Relaxed crystal structures

K2PaCl6 (P21/c), relaxed in r2SCAN+rVV10:
{"group": "P2_1/c", "cell": {"a": 7, "b": 7.933, "c": 11.837, "beta": 123.24}, "sites": [["K", "4e", 0.2805, 0.0897, 0.7446], ["Pa", "2a", 0, 0, 0], ["Cl", "4e", 0.1508, 0.0309, 0.2577], ["Cl", "4e", 0.2227, 0.7108, 0.051], ["Cl", "4e", 0.363, 0.1717, 0.0485]]}

Li2PaI6 (P-31c), relaxed in r2SCAN+rVV10:
{"group": "P-31c", "cell": {"a": 7.409, "c": 13.732}, "sites": [["Li", "2b", 0, 0, 0], ["Li", "2c", "1/3", "2/3", 0.25], ["Pa", "2d", "2/3", "1/3", 0.25], ["I", "12i", 0.3345, 0.9955, 0.1233]]}

Li2ThI6 (P-31c), relaxed in r2SCAN+rVV10:
{"group": "P-31c", "cell": {"a": 7.449, "c": 13.786}, "sites": [["Li", "2b", 0, 0, 0], ["Li", "2c", "1/3", "2/3", 0.25], ["Th", "2d", "2/3", "1/3", 0.25], ["I", "12i", 0.3318, 0.9922, 0.1228]]}

Li2PaCl6 (P-31c), relaxed in r2SCAN+rVV10:
{"group": "P-31c", "cell": {"a": 6.477, "c": 11.723}, "sites": [["Li", "2b", 0, 0, 0], ["Li", "2c", "1/3", "2/3", 0.25], ["Pa", "2d", "2/3", "1/3", 0.25], ["Cl", "12i", 0.3299, 0.9891, 0.1246]]}

Li2ThI6 (P321), relaxed in r2SCAN+rVV10:
{"group": "P321", "cell": {"a": 12.907, "c": 6.916}, "sites": [["Li", "3e", 0.3314, 0, 0], ["Li", "3f", 0.6636, 0, 0.5], ["Th", "1a", 0, 0, 0], ["Th", "2d", "1/3", "2/3", 0.4952], ["I", "6g", 0.1067, 0.226, 0.2516], ["I", "6g", 0.4508, 0.892, 0.2421], ["I", "6g", 0.784, 0.5589, 0.2522]]}

Li2PaBr6 (Pnnm), relaxed in r2SCAN+rVV10:
{"group": "Pnnm", "cell": {"a": 6.329, "b": 6.704, "c": 12.029}, "sites": [["Li", "4e", 0, 0, 0.333], ["Pa", "2a", 0, 0, 0], ["Br", "4g", 0.2641, 0.3385, 0], ["Br", "8h", 0.2563, 0.3347, 0.3291]]}

Li2PaI6 (Pnma), relaxed in r2SCAN+rVV10:
{"group": "Pnma", "cell": {"a": 14.759, "b": 12.84, "c": 6.929}, "sites": [["Li", "8d", 0.1211, 0.5811, 0.0014], ["Pa", "4c", 0.1272, 0.25, -0.0036], ["I", "4c", 0.9558, 0.25, 0.2418], ["I", "8d", 0.958, 0.5814, 0.2521], ["I", "4c", 0.7945, 0.25, 0.7569], ["I", "8d", 0.7935, 0.5807, 0.7519]]}

Li2ThI6 (P-31m), relaxed in r2SCAN+rVV10:
{"group": "P-31m", "cell": {"a": 7.432, "c": 6.879}, "sites": [["Li", "2c", "1/3", "2/3", 0], ["Th", "1b", 0, 0, 0.5], ["I", "6k", 0.3394, 0, 0.2457]]}

Li2PaBr6 (P-31m), relaxed in r2SCAN+rVV10:
{"group": "P-31m", "cell": {"a": 6.792, "c": 6.306}, "sites": [["Li", "2c", "1/3", "2/3", 0], ["Pa", "1b", 0, 0, 0.5], ["Br", "6k", 0.3388, 0, 0.245]]}

Na2PaBr6 (Pnnm), relaxed in r2SCAN+rVV10:
{"group": "Pnnm", "cell": {"a": 6.536, "b": 6.969, "c": 12.686}, "sites": [["Na", "4e", 0, 0, 0.3347], ["Pa", "2a", 0, 0, 0], ["Br", "4g", 0.243, 0.3329, 0], ["Br", "8h", 0.2551, 0.346, 0.3394]]}

Na2PaI6 (Pnnm), relaxed in r2SCAN+rVV10:
{"group": "Pnnm", "cell": {"a": 7.087, "b": 7.611, "c": 13.478}, "sites": [["Na", "4e", 0, 0, 0.3346], ["Pa", "2a", 0, 0, 0], ["I", "4g", 0.2385, 0.3321, 0], ["I", "8h", 0.2507, 0.3467, 0.3389]]}
